Relaxed structures: Pnma Sr3GeO(100) on P-4m2 InGaAs2(100) [zincblende (110)]

1 cell of Sr3GeO(100) on 3 of InGaAs2(100), with [001] along [011]; the film is strained by +1.9% and +0.4% in the plane and −0.5% along its normal. The learned potential PET-MAD placed the film on the substrate, for up to three pairs of terminations. DFT then relaxed up to 6 Å on each side of the interface, with the rest of the substrate held and the rest of the film rigid, and the same atoms of each slab alone.

The interface (36 As, 18 Ga, 14 Ge, 18 In, 14 O and 42 Sr atoms), relaxed in r2SCAN+rVV10:
142
Lattice="4.1287 5.929 0 -8.2574 5.929 0 0 0 61.44" pbc="T T F"
As -0.004 1.472 6.522
As -4.133 7.401 6.522
As -0.004 7.401 6.522
Ga -2.068 2.571 7.291
Ga -6.197 8.5 7.291
Ga -2.068 8.5 7.291
In 0.001 0.029 8.757
In -4.128 5.958 8.757
In 0.001 5.958 8.757
As -2.065 4.346 8.952
As 2.063 4.346 8.952
As -2.065 10.274 8.952
As 0.002 1.565 10.928
As -4.127 7.494 10.928
As 0.002 7.494 10.928
Ga -2.063 2.944 10.993
Ga -6.191 8.873 10.993
Ga -2.063 8.873 10.993
In 0 0 13.029
As -2.064 4.327 13.029
As 2.064 4.327 13.029
In -4.129 5.929 13.029
In 0 5.929 13.029
As -2.064 10.256 13.029
As 0 1.602 15.093
Ga -2.064 2.965 15.093
Ga 2.064 2.965 15.093
As -4.129 7.531 15.093
As 0 7.531 15.093
Ga -2.064 8.893 15.093
In 0 0 17.158
As -2.064 4.327 17.158
As 2.064 4.327 17.158
In -4.129 5.929 17.158
In 0 5.929 17.158
As -2.064 10.256 17.158
As 0 1.602 19.222
Ga -2.064 2.965 19.222
Ga 2.064 2.965 19.222
As -4.129 7.531 19.222
As 0 7.531 19.222
Ga -2.064 8.893 19.222
In 0 0 21.286
As -2.064 4.327 21.286
As 2.064 4.327 21.286
In -4.129 5.929 21.286
In 0 5.929 21.286
As -2.064 10.256 21.286
As 0 1.602 23.351
Ga -2.064 2.965 23.351
Ga 2.064 2.965 23.351
As -4.129 7.531 23.351
As 0 7.531 23.351
Ga -2.064 8.893 23.351
As -2.054 4.349 25.378
As 2.035 4.341 25.403
In -4.097 5.928 25.385
In 4.094 5.944 25.443
As -2.05 10.301 25.356
In -0.007 5.997 25.526
As -4.072 7.698 27.33
Ga -2.005 2.927 27.362
Ga 1.939 2.922 27.422
As -0.05 1.491 27.549
Ga -1.958 9.038 27.45
As 0.025 7.496 27.768
As -6.377 4.908 29.208
In -3.888 6.016 29.291
As -1.994 4.182 29.503
As 1.921 3.725 29.716
In 0.159 5.667 30.05
Sr -0.577 0.726 30.427
In -3.933 9.086 30.594
Sr -0.453 8.906 30.907
Sr -5.786 6.053 32.338
O 0.427 1.665 32.528
Sr -1.448 3.509 32.518
O -3.72 4.617 32.645
Ge 0.585 6.42 32.664
Ge -3.282 9.35 33.058
Sr 1.819 3.368 33.61
Sr -2.637 6.446 33.88
Sr -0.586 0.508 34.35
Sr -4.461 3.272 34.473
O 2.459 4.603 35.942
Sr 0.227 5.774 35.917
Ge -5.826 6.041 35.935
O -1.652 7.52 36.009
Ge -1.621 3.132 36.077
Sr -3.572 9.298 36.081
Sr 1.578 2.782 37.518
Sr -3.034 6.096 37.522
Sr 3.159 6.095 37.858
Sr -0.489 8.71 37.863
Sr -1.427 3.44 39.418
Ge -3.731 9.016 39.352
O 0.402 1.624 39.459
O -3.726 4.584 39.459
Sr -6.028 5.734 39.502
Ge 0.404 6.088 39.562
Sr 1.77 3.079 41.058
Sr -2.841 6.391 41.057
Sr 3.353 6.393 41.401
Sr -0.29 9.006 41.4
Ge -5.787 6.086 42.89
O 2.466 4.585 42.998
Sr 0.165 5.733 42.958
O -1.664 7.552 42.999
Sr -3.49 9.369 43.04
Ge -1.664 3.085 43.102
Sr 1.578 2.782 44.596
Sr -3.034 6.096 44.6
Sr 3.159 6.095 44.937
Sr -0.489 8.71 44.941
Ge -3.731 9.016 46.431
O 0.402 1.624 46.538
Sr -1.427 3.44 46.496
O -3.726 4.584 46.538
Sr -6.028 5.734 46.581
Ge 0.404 6.088 46.64
Sr 1.77 3.079 48.137
Sr -2.841 6.391 48.136
Sr 3.353 6.393 48.479
Sr -0.29 9.006 48.478
Ge -5.819 6.052 49.905
O 2.482 4.589 50.061
Sr 0.203 5.779 50.078
O -1.667 7.569 50.063
Sr -3.492 9.369 50.069
Ge -1.693 3.05 50.172
Sr 1.512 2.729 51.53
Sr -3.07 6.014 51.53
Sr 3.195 5.978 52.176
Sr -0.613 8.695 52.178
Ge -3.777 8.931 53.379
Sr -1.578 3.224 53.489
Ge 0.266 5.862 53.486
O 0.561 1.75 53.574
O -3.665 4.783 53.575
Sr -6.01 5.747 53.721
Sr 1.77 3.434 54.887
Sr -2.476 6.479 54.889

The strained slab of Pnma Sr3GeO(100) alone (14 Ge, 14 O and 42 Sr atoms), relaxed in r2SCAN+rVV10:
70
Lattice="4.1287 5.929 0 -8.2574 5.929 0 0 0 38.4" pbc="T T F"
Sr 3.197 5.842 7.298
Sr -0.841 8.738 7.299
O 0.269 1.597 8.633
Sr -1.459 3.484 8.558
O -3.777 4.503 8.635
Sr -5.824 6.101 8.706
Ge 0.497 6.316 8.817
Ge -3.566 9.364 8.751
Sr 1.728 3.314 10.028
Sr -2.676 6.492 10.027
Sr -0.653 0.594 10.657
Sr -4.402 3.293 10.661
Ge -5.746 6.226 12.02
O 2.469 4.689 12.14
Sr 0.204 5.864 12.136
O -1.642 7.641 12.139
Sr -3.519 9.415 12.132
Ge -1.607 3.236 12.24
Sr 1.601 2.893 13.72
Sr -3.011 6.207 13.723
Sr 3.182 6.206 14.06
Sr -0.466 8.822 14.065
Sr -1.404 3.551 15.62
Ge -3.708 9.127 15.554
O 0.425 1.735 15.661
O -3.703 4.695 15.661
Sr -6.005 5.845 15.704
Ge 0.427 6.199 15.764
Sr 1.793 3.19 17.26
Sr -2.818 6.502 17.259
Sr -0.752 0.575 17.603
Sr -4.396 3.188 17.602
Ge -5.764 6.197 19.092
O 2.489 4.696 19.2
Sr 0.188 5.845 19.16
O -1.641 7.663 19.201
Sr -3.467 9.48 19.242
Ge -1.641 3.197 19.304
Sr 1.601 2.893 20.798
Sr -3.011 6.207 20.802
Sr 3.182 6.206 21.139
Sr -0.466 8.822 21.143
Ge -3.708 9.127 22.633
O 0.425 1.735 22.74
Sr -1.404 3.551 22.698
O -3.703 4.695 22.74
Sr -6.005 5.845 22.783
Ge 0.427 6.199 22.842
Sr 1.793 3.19 24.339
Sr -2.818 6.502 24.338
Sr -0.752 0.575 24.681
Sr -4.396 3.188 24.68
Ge -5.796 6.163 26.107
O 2.505 4.701 26.263
Sr 0.226 5.89 26.28
O -1.644 7.68 26.265
Sr -3.469 9.48 26.271
Ge -1.67 3.162 26.374
Sr 1.535 2.841 27.732
Sr -3.047 6.125 27.732
Sr 3.218 6.089 28.378
Sr -0.59 8.806 28.38
Ge -3.754 9.043 29.58
Sr -1.555 3.336 29.691
Ge 0.289 5.974 29.688
O 0.584 1.861 29.776
O -3.642 4.894 29.777
Sr -5.987 5.858 29.923
Sr 1.793 3.545 31.089
Sr -2.453 6.59 31.091

The interface (36 As, 18 Ga, 14 Ge, 18 In, 14 O and 42 Sr atoms), relaxed in r2SCAN+rVV10:
142
Lattice="4.1287 5.929 0 -8.2574 5.929 0 0 0 61.44" pbc="T T F"
As -2.07 4.101 6.613
As 2.058 4.101 6.613
As -2.07 10.031 6.613
In -4.135 5.509 7.252
In -0.006 5.509 7.252
In -4.135 11.438 7.252
Ga -2.063 2.978 8.813
Ga 2.066 2.978 8.813
Ga -2.063 8.907 8.813
As 0 1.605 8.86
As -4.128 7.534 8.86
As 0 7.534 8.86
As -2.064 4.307 10.929
As 2.065 4.307 10.929
As -2.064 10.236 10.929
In -4.128 5.923 10.952
In 0.001 5.923 10.952
In -4.128 11.852 10.952
As 0 1.602 13.001
Ga -2.064 2.965 13.001
Ga 2.064 2.965 13.001
As -4.129 7.531 13.001
As 0 7.531 13.001
Ga -2.064 8.893 13.001
In 0 0 15.065
As -2.064 4.327 15.065
As 2.064 4.327 15.065
In -4.129 5.929 15.065
In 0 5.929 15.065
As -2.064 10.256 15.065
As 0 1.602 17.13
Ga -2.064 2.965 17.13
Ga 2.064 2.965 17.13
As -4.129 7.531 17.13
As 0 7.531 17.13
Ga -2.064 8.893 17.13
In 0 0 19.194
As -2.064 4.327 19.194
As 2.064 4.327 19.194
In -4.129 5.929 19.194
In 0 5.929 19.194
As -2.064 10.256 19.194
As 0 1.602 21.258
Ga -2.064 2.965 21.258
Ga 2.064 2.965 21.258
As -4.129 7.531 21.258
As 0 7.531 21.258
Ga -2.064 8.893 21.258
In 0 0 23.323
As -2.064 4.327 23.323
As 2.064 4.327 23.323
In -4.129 5.929 23.323
In 0 5.929 23.323
As -2.064 10.256 23.323
As -4.125 7.585 25.329
As -0.011 1.574 25.431
Ga -2.077 2.989 25.403
Ga 2.048 2.965 25.367
As 0.003 7.539 25.363
Ga -2.041 8.93 25.448
In -4.032 5.863 27.237
As 2.051 4.377 27.447
In -0.132 5.909 27.378
As -2.056 4.161 27.511
In -8.13 5.915 27.537
As -1.978 10.155 27.63
Ga -6.335 8.252 28.774
As -4.179 7.367 29.467
As -0.409 6.896 29.752
As 0.04 1.335 29.928
Ga -2.049 8.739 29.92
Sr -3.383 4.466 30.32
Ga 1.732 7.318 30.721
Sr -4.708 10.267 30.863
Sr 0.014 4.098 31.766
Ge -1.916 9.786 32.298
O -2.167 5.226 32.351
O -6.031 8.785 32.389
Sr -3.921 7.14 32.513
Ge 2.1 6.671 32.914
Sr -7.164 6.837 33.497
Sr -3.15 3.746 33.896
Sr -0.937 6.609 34.113
Sr -5.498 9.883 34.4
Ge -4.074 6.937 35.75
Sr -2.196 9.653 35.769
O 0.049 8.378 35.858
O -4.075 11.38 35.886
Sr -1.769 1.286 35.98
Ge -0.036 3.988 35.961
Sr -3.195 4.273 37.412
Sr -6.84 6.888 37.416
Sr -0.647 6.889 37.753
Sr -5.257 10.203 37.757
Ge -2.015 9.897 39.246
Sr -0.191 3.615 39.312
O -2.019 5.431 39.354
Sr -3.847 7.25 39.397
O -6.148 8.4 39.354
Ge 2.108 6.896 39.456
Sr -3.387 3.976 40.953
Sr -7.034 6.593 40.952
Sr -0.842 6.591 41.295
Sr -5.456 9.907 41.294
Ge -4.088 6.898 42.785
Sr -1.782 1.322 42.852
O 0.046 8.399 42.892
Sr -2.256 9.544 42.934
O -4.082 11.361 42.893
Ge 0.046 3.97 42.997
Sr -3.195 4.273 44.491
Sr -6.84 6.888 44.495
Sr -0.647 6.889 44.831
Sr -5.257 10.203 44.836
Ge -2.015 9.897 46.325
Sr -0.191 3.615 46.391
O -2.019 5.431 46.432
O -6.148 8.4 46.432
Ge 2.108 6.896 46.535
Sr -3.847 7.25 46.475
Sr -3.387 3.976 48.031
Sr -7.034 6.593 48.031
Sr -0.842 6.591 48.374
Sr -5.456 9.907 48.373
Sr -1.788 1.314 49.931
Ge -4.036 6.838 49.891
O 0.04 8.407 49.938
O -4.102 11.338 49.949
Sr -2.252 9.578 50.002
Ge 0.07 3.955 50.068
Sr -6.892 6.952 51.461
Sr -0.77 6.725 51.619
Sr -3.247 4.069 51.819
Sr -5.235 10.155 52.063
Ge 2.127 7.05 53.336
Ge -2.06 9.91 53.33
O -6.354 8.126 53.535
Sr -0.139 3.815 53.625
O -1.774 5.827 53.603
Sr -3.959 7.114 53.569
Sr -7.533 6.378 54.792
Sr -0.521 7.583 54.84

The strained slab of Pnma Sr3GeO(100) alone (14 Ge, 14 O and 42 Sr atoms), relaxed in r2SCAN+rVV10:
70
Lattice="4.1287 5.929 0 -8.2574 5.929 0 0 0 38.4" pbc="T T F"
Sr -3.523 3.316 7.237
Sr -4.787 10.422 7.3
O -2.265 5.05 8.494
Sr -3.895 7.051 8.517
Sr -0.075 3.786 8.568
O -5.949 8.671 8.584
Ge 2.139 6.915 8.787
Ge -2.051 9.768 8.779
Sr -7.059 6.691 10.02
Sr -0.794 6.82 10.291
Sr -3.223 4.135 10.469
Sr -5.374 9.85 10.629
Ge -4.084 6.931 12.008
Sr -1.778 1.293 12.101
Ge 0.005 4.035 12.159
O 0.058 8.4 12.158
Sr -2.225 9.594 12.158
O -4.052 11.41 12.153
Sr -3.183 4.29 13.723
Sr -6.829 6.905 13.727
Sr -0.636 6.906 14.063
Sr -5.245 10.22 14.068
Sr -0.179 3.632 15.623
Ge -2.003 9.914 15.557
O -2.007 5.449 15.664
Sr -3.835 7.267 15.707
O -6.136 8.418 15.664
Ge 2.119 6.914 15.767
Sr -3.376 3.993 17.263
Sr -7.022 6.61 17.262
Sr -0.83 6.609 17.606
Sr -5.444 9.924 17.605
Ge -4.076 6.915 19.095
Sr -1.77 1.339 19.163
O 0.058 8.416 19.203
Sr -2.244 9.561 19.245
O -4.07 11.378 19.204
Ge 0.058 3.987 19.307
Sr -3.183 4.29 20.801
Sr -6.829 6.905 20.805
Sr -0.636 6.906 21.142
Sr -5.245 10.22 21.146
Ge -2.003 9.914 22.636
Sr -0.179 3.632 22.701
O -2.007 5.449 22.743
O -6.136 8.418 22.743
Ge 2.119 6.914 22.845
Sr -3.835 7.267 22.786
Sr -3.376 3.993 24.342
Sr -7.022 6.61 24.341
Sr -0.83 6.609 24.684
Sr -5.444 9.924 24.683
Sr -1.776 1.331 26.242
Ge -4.024 6.855 26.201
O 0.052 8.424 26.248
Sr -2.24 9.595 26.312
O -4.09 11.355 26.26
Ge 0.082 3.972 26.379
Sr -6.88 6.969 27.772
Sr -0.758 6.742 27.93
Sr -3.236 4.087 28.13
Sr -5.223 10.172 28.373
Ge 2.139 7.067 29.646
Ge -2.048 9.927 29.641
O -6.342 8.143 29.845
Sr -0.127 3.832 29.936
O -1.762 5.844 29.914
Sr -3.947 7.131 29.879
Sr -7.521 6.395 31.102
Sr -0.509 7.6 31.151

The interface (36 As, 18 Ga, 14 Ge, 18 In, 14 O and 42 Sr atoms), relaxed in r2SCAN+rVV10:
142
Lattice="4.1287 5.929 0 -8.2574 5.929 0 0 0 64" pbc="T T F"
As -0.004 1.472 7.715
As -4.133 7.401 7.715
As -0.004 7.401 7.715
Ga -2.068 2.571 8.484
Ga -6.197 8.5 8.484
Ga -2.068 8.5 8.484
In 0.001 0.029 9.95
In -4.128 5.958 9.95
In 0.001 5.958 9.95
As -2.065 4.346 10.145
As 2.063 4.346 10.145
As -2.065 10.274 10.145
As 0.002 1.565 12.121
As -4.127 7.494 12.121
As 0.002 7.494 12.121
Ga -2.063 2.944 12.186
Ga -6.191 8.873 12.186
Ga -2.063 8.873 12.186
In 0 0 14.222
As -2.064 4.327 14.222
As 2.064 4.327 14.222
In -4.129 5.929 14.222
In 0 5.929 14.222
As -2.064 10.256 14.222
As 0 1.602 16.286
Ga -2.064 2.965 16.286
Ga 2.064 2.965 16.286
As -4.129 7.531 16.286
As 0 7.531 16.286
Ga -2.064 8.893 16.286
In 0 0 18.351
As -2.064 4.327 18.351
As 2.064 4.327 18.351
In -4.129 5.929 18.351
In 0 5.929 18.351
As -2.064 10.256 18.351
As 0 1.602 20.415
Ga -2.064 2.965 20.415
Ga 2.064 2.965 20.415
As -4.129 7.531 20.415
As 0 7.531 20.415
Ga -2.064 8.893 20.415
In 0 0 22.479
As -2.064 4.327 22.479
As 2.064 4.327 22.479
In -4.129 5.929 22.479
In 0 5.929 22.479
As -2.064 10.256 22.479
As 0 1.602 24.544
Ga -2.064 2.965 24.544
Ga 2.064 2.965 24.544
As -4.129 7.531 24.544
As 0 7.531 24.544
Ga -2.064 8.893 24.544
As 2.04 4.344 26.555
As -2.038 4.385 26.554
In -4.13 5.939 26.606
In 4.105 5.932 26.628
As -2.07 10.249 26.598
In 0.02 6.012 26.704
Ga 1.909 2.912 28.523
Ga -1.922 2.993 28.551
As -4.151 7.622 28.695
Ga -2 8.934 28.69
As -0.026 1.42 28.779
As 0.102 7.557 28.86
In -4.256 5.452 30.094
As -1.981 4.43 30.659
As 1.581 3.739 30.772
As -2.229 10.193 30.828
In 0.229 5.973 31.114
Sr -0.886 1.731 31.686
In -4.62 10.246 32.11
Sr -2.447 7.453 32.316
Sr -6.012 6.698 33.324
Ge 0.382 6.894 33.732
O 0.206 2.275 33.787
Sr -1.674 4.275 33.829
O -3.752 5.774 33.827
Ge -3.776 9.748 34.393
Sr -4.788 3.789 35.203
Sr -0.932 0.894 35.343
Sr 1.406 3.645 35.472
Sr -3.226 6.964 35.817
Ge -1.815 3.969 37.149
Sr 0.07 6.627 37.25
O 2.324 5.453 37.323
O -1.774 8.448 37.294
Ge -5.992 6.96 37.412
Sr -3.646 10.23 37.441
Sr -0.919 1.328 38.863
Sr -4.564 3.942 38.867
Sr 1.629 3.943 39.204
Sr -2.981 7.257 39.208
Ge 0.261 6.951 40.698
O 0.257 2.486 40.805
Sr -1.571 4.304 40.848
O -3.872 5.455 40.805
Sr -6.172 6.598 40.763
Ge -3.874 9.88 40.907
Sr -1.111 1.03 42.404
Sr -4.758 3.647 42.403
Sr 1.434 3.646 42.746
Sr -3.18 6.961 42.745
Ge -1.812 3.952 44.236
O 2.322 5.454 44.343
O -1.806 8.415 44.344
Sr -3.634 10.234 44.303
Sr 0.02 6.598 44.385
Ge -5.935 6.953 44.448
Sr -0.919 1.328 45.942
Sr -4.564 3.942 45.946
Sr 1.629 3.943 46.282
Sr -2.981 7.257 46.287
Sr -6.172 6.598 47.842
Ge 0.261 6.951 47.776
O 0.257 2.486 47.883
Sr -1.571 4.304 47.926
O -3.872 5.455 47.883
Ge -3.874 9.88 47.986
Sr -1.111 1.03 49.482
Sr -4.758 3.647 49.482
Sr 1.434 3.646 49.825
Sr -3.18 6.961 49.824
Ge -1.76 3.893 51.342
O 2.316 5.461 51.389
O -1.826 8.392 51.4
Sr -3.641 10.226 51.382
Sr 0.024 6.633 51.453
Ge -5.911 6.938 51.519
Sr -4.616 4.006 52.912
Sr 1.506 3.779 53.07
Sr -0.971 1.124 53.27
Sr -2.959 7.209 53.514
Ge 0.216 6.964 54.781
Ge -3.854 10.033 54.787
Sr -1.683 4.168 55.02
O -4.078 5.181 54.986
O 0.502 2.881 55.054
Sr -6.12 6.798 55.076
Sr -1.128 9.361 56.243
Sr 1.755 4.637 56.291
